Relaxed surfaces of CeNi2Si2 (I4/mmm)

Miller indices refer to the conventional cell with roughly a = 4.0 Å, c = 9.6 Å. A slab's termination, or an adsorbate's site, needn't be the most stable one. Unless it was free, the lattice is the bulk crystal's, which may come from another functional.

A (112) slab (5 Ce, 10 Ni and 10 Si atoms, net moment 3.4 μB), relaxed in r2SCAN:
25
Lattice="5.52 0 0 0 5.7004 0 0 0 26.609" pbc="T T F"
Si 2.963 0 7.814
Ce 4.108 2.85 8.303
Ni 1.294 1.268 8.66
Ni 1.294 4.432 8.66
Si 4.994 0 9.106
Si 1.523 2.85 10.233
Ce 2.566 0 10.905
Ni 5.319 1.449 10.88
Ni 5.319 4.251 10.88
Si 3.609 2.85 11.48
Si 0.054 0 12.667
Ni 3.865 1.425 13.304
Ce 1.105 2.85 13.304
Ni 3.865 4.275 13.304
Si 2.156 0 13.942
Si 4.121 2.85 15.129
Ce 5.164 0 15.704
Ni 2.411 1.449 15.729
Ni 2.411 4.251 15.729
Si 0.687 2.85 16.376
Si 2.736 0 17.503
Ni 0.916 1.268 17.949
Ni 0.916 4.432 17.949
Ce 3.622 2.85 18.306
Si 4.767 0 18.795

A (001) slab (6 Ce, 12 Ni and 12 Si atoms, net moment 0.9 μB), relaxed in r2SCAN:
30
Lattice="4.0308 0 0 0 8.0615 0 0 0 29.7617" pbc="T T F"
Ce 0 8.046 7.965
Si 2.015 1.984 9.039
Si 2.015 6.036 9.02
Ni 0 2.057 10.122
Ni 2.015 4.02 10.124
Ni 0 6.004 10.12
Ni 2.015 8.027 10.159
Si 0 4.028 11.272
Si 0 8.058 11.263
Ce 2.015 2.005 12.527
Ce 2.015 6.047 12.529
Si 0 4.025 13.739
Si 0 8.058 13.726
Ni 2.015 -0.001 14.881
Ni 0 2.004 14.879
Ni 2.015 4.042 14.883
Ni 0 6.047 14.881
Si 2.015 2.021 16.022
Si 2.015 6.05 16.035
Ce 0 -0.001 17.233
Ce 0 4.041 17.235
Si 2.015 2.018 18.49
Si 2.015 6.049 18.498
Ni 2.015 0.043 19.642
Ni 0 2.027 19.637
Ni 2.015 3.989 19.64
Ni 0 6.08 19.603
Si 0 0.011 20.742
Si 0 4.062 20.723
Ce 2.015 6.062 21.796

A (103) slab (4 Ce, 8 Ni and 8 Si atoms, net moment 1.7 μB), relaxed in RPBE:
20
Lattice="4.069 0 0 -2.0345 7.7663 0 0 0 24.3864" pbc="T T F"
Ni 2.035 1.324 8.203
Si 0 6.803 8.198
Ce 2.035 4.584 8.432
Si 0 2.249 8.629
Ni 2.035 7.622 8.994
Ni 0 6.007 10.38
Si 0 3.693 10.624
Ce 2.035 1.373 10.925
Si 2.035 6.77 11.223
Ni 2.035 4.432 11.546
Ni 0 2.878 12.84
Si 0 0.54 13.163
Ce 0 5.937 13.461
Si 2.035 3.616 13.762
Ni 2.035 1.302 14.006
Ni 2.035 7.454 15.392
Si 2.035 5.06 15.757
Ce 0 2.726 15.954
Si 2.035 0.507 16.188
Ni 0 5.986 16.184

A (103) slab with H added as an adsorbate (8 Ce, 1 H, 16 Ni and 16 Si atoms, net moment 3.3 μB), relaxed in RPBE with the first 20 atoms held:
41
Lattice="2.0345 7.7663 0 -8.1381 0 0 0 0 24.3864" pbc="T T F"
Si -4.069 6.803 6.948
Si 0 6.803 6.948
Ni -6.104 1.324 6.953
Ni -2.035 1.324 6.953
Ce -6.104 4.584 7.182
Ce -2.035 4.584 7.182
Si -4.069 2.249 7.379
Si 0 2.249 7.379
Ni -6.104 7.622 7.744
Ni -2.035 7.622 7.744
Ni -4.069 6.007 9.13
Ni 0 6.007 9.13
Si -4.069 3.693 9.374
Si 0 3.693 9.374
Ce -6.104 1.373 9.675
Ce -2.035 1.373 9.675
Si -6.104 6.77 9.973
Si -2.035 6.77 9.973
Ni -6.104 4.432 10.296
Ni -2.035 4.432 10.296
Ni -4.069 2.884 11.594
Ni 0.001 2.883 11.593
Si -4.064 0.54 11.909
Si -0.006 0.541 11.91
Ce -4.07 5.934 12.212
Ce 0.001 5.944 12.215
Si -6.105 3.615 12.518
Si -2.032 3.62 12.51
Ni -6.103 1.304 12.723
Ni -2.036 1.313 12.76
Ni -6.103 7.46 14.155
Ni -2.034 7.457 14.154
Si -6.101 5.071 14.512
Si -2.036 5.07 14.505
Ce -0.003 2.745 14.711
Ce -4.066 2.75 14.708
Si -6.102 0.485 14.859
Si -2.036 0.511 14.935
Ni 0 5.989 14.923
Ni -4.068 5.985 14.979
H -6.104 1.782 15.863

A (103) slab with H added as an adsorbate (8 Ce, 1 H, 16 Ni and 16 Si atoms, net moment 3.2 μB), relaxed in RPBE with the first 20 atoms held:
41
Lattice="2.0345 7.7663 0 -8.1381 0 0 0 0 24.3864" pbc="T T F"
Si -4.069 6.803 6.948
Si 0 6.803 6.948
Ni -6.104 1.324 6.953
Ni -2.035 1.324 6.953
Ce -6.104 4.584 7.182
Ce -2.035 4.584 7.182
Si -4.069 2.249 7.379
Si 0 2.249 7.379
Ni -6.104 7.622 7.744
Ni -2.035 7.622 7.744
Ni -4.069 6.007 9.13
Ni 0 6.007 9.13
Si -4.069 3.693 9.374
Si 0 3.693 9.374
Ce -6.104 1.373 9.675
Ce -2.035 1.373 9.675
Si -6.104 6.77 9.973
Si -2.035 6.77 9.973
Ni -6.104 4.432 10.296
Ni -2.035 4.432 10.296
Ni -4.062 2.884 11.587
Ni -0.007 2.88 11.589
Si -4.071 0.548 11.904
Si 0.002 0.544 11.915
Ce -4.064 5.935 12.212
Ce -0.005 5.937 12.214
Si -6.105 3.605 12.493
Si -2.033 3.61 12.516
Ni -6.098 1.298 12.775
Ni -2.039 1.29 12.767
Ni -2.035 7.506 14.138
Ni -6.101 7.525 14.159
Si -6.103 5.124 14.497
Si -2.033 5.089 14.505
Ce -4.074 2.77 14.715
Ce 0.005 2.772 14.718
Ni -4.062 6.035 14.88
Ni -0.004 6.037 14.88
Si -6.101 0.556 14.97
Si -2.036 0.56 14.968
H -6.102 3.763 15.473

A (103) slab with CO added as an adsorbate (1 C, 8 Ce, 16 Ni, 1 O and 16 Si atoms, net moment 3.5 μB), relaxed in RPBE with the first 20 atoms held:
42
Lattice="2.0345 7.7663 0 -8.1381 0 0 0 0 24.3864" pbc="T T F"
Si -4.069 6.803 6.948
Si 0 6.803 6.948
Ni -6.104 1.324 6.953
Ni -2.035 1.324 6.953
Ce -6.104 4.584 7.182
Ce -2.035 4.584 7.182
Si -4.069 2.249 7.379
Si 0 2.249 7.379
Ni -6.104 7.622 7.744
Ni -2.035 7.622 7.744
Ni -4.069 6.007 9.13
Ni 0 6.007 9.13
Si -4.069 3.693 9.374
Si 0 3.693 9.374
Ce -6.104 1.373 9.675
Ce -2.035 1.373 9.675
Si -6.104 6.77 9.973
Si -2.035 6.77 9.973
Ni -6.104 4.432 10.296
Ni -2.035 4.432 10.296
Ni -4.07 2.878 11.588
Ni 0.002 2.883 11.591
Si -4.069 0.541 11.915
Si 0 0.544 11.911
Ce -4.069 5.942 12.224
Ce 0.001 5.932 12.206
Si -6.096 3.608 12.516
Si -2.042 3.625 12.514
Ni -2.035 1.322 12.741
Ni -6.105 1.284 12.785
Ni -6.09 7.445 14.118
Ni -2.048 7.441 14.123
Si -6.06 5.091 14.47
Si -2.077 5.091 14.478
Ce -4.075 2.725 14.729
Ce 0.005 2.73 14.704
Si -2.034 0.491 14.906
Ni 0.002 5.968 14.887
Si -6.104 0.444 14.958
Ni -4.071 5.926 15.343
C -4.076 5.814 17.124
O -4.079 5.719 18.282

A (103) slab (8 Ce, 16 Ni and 16 Si atoms, net moment 3.3 μB), relaxed in RPBE with the first 20 atoms held:
40
Lattice="2.0345 7.7663 0 -8.1381 0 0 0 0 24.3864" pbc="T T F"
Si -4.069 6.803 6.948
Si 0 6.803 6.948
Ni -6.104 1.324 6.953
Ni -2.035 1.324 6.953
Ce -6.104 4.584 7.182
Ce -2.035 4.584 7.182
Si -4.069 2.249 7.379
Si 0 2.249 7.379
Ni -6.104 7.622 7.744
Ni -2.035 7.622 7.744
Ni -4.069 6.007 9.13
Ni 0 6.007 9.13
Si -4.069 3.693 9.374
Si 0 3.693 9.374
Ce -6.104 1.373 9.675
Ce -2.035 1.373 9.675
Si -6.104 6.77 9.973
Si -2.035 6.77 9.973
Ni -6.104 4.432 10.296
Ni -2.035 4.432 10.296
Ni -4.069 2.881 11.589
Ni 0.001 2.88 11.59
Si -4.07 0.541 11.915
Si 0.001 0.54 11.916
Ce -4.069 5.941 12.215
Ce 0 5.941 12.217
Si -6.103 3.62 12.512
Si -2.035 3.62 12.51
Ni -2.035 1.311 12.748
Ni -6.103 1.31 12.751
Ni -6.103 7.445 14.144
Ni -2.035 7.449 14.144
Si -6.102 5.056 14.514
Si -2.035 5.056 14.515
Ce -4.068 2.723 14.7
Ce 0 2.723 14.699
Si -6.104 0.502 14.93
Si -2.034 0.5 14.926
Ni -4.068 5.98 14.936
Ni 0 5.98 14.934
